Relaxed surfaces of SnCa2S4 (Cmmm)

Miller indices refer to the conventional cell with roughly a = 8.0 Å, b = 11.4 Å, c = 3.9 Å. A slab's termination, or an adsorbate's site, needn't be the most stable one. Unless it was free, the lattice is the bulk crystal's, which may come from another functional.

A (201) slab (8 Ca, 16 S and 4 Sn atoms), relaxed in r2SCAN+rVV10:
28
Lattice="7.9142 0 0 -0.0578 7.914 0 0 0 23.7144" pbc="T T F"
S 5.543 2.077 7.625
S 2.037 5.558 7.625
S 5.563 5.604 7.631
Ca 7.712 3.887 7.707
Ca 3.83 7.74 7.707
S 1.979 1.993 7.906
Sn 3.865 3.893 8.097
Ca 5.845 1.879 10.438
Ca 1.836 5.859 10.438
S 3.706 0.076 10.471
Sn 1.855 1.869 10.487
S 0.049 3.707 10.471
S 0.039 0.039 10.609
S 3.704 3.731 10.582
S 1.82 1.834 13.105
S 6.012 6.056 13.133
Sn 0.004 0.004 13.227
S 6.067 1.798 13.243
S 1.753 6.08 13.243
Ca 7.88 3.928 13.276
Ca 3.87 7.908 13.276
Sn 5.851 5.894 15.617
S 7.737 7.794 15.808
Ca 5.886 2.047 16.007
Ca 2.004 5.901 16.007
S 4.153 4.183 16.084
S 7.679 4.229 16.09
S 4.173 7.71 16.09
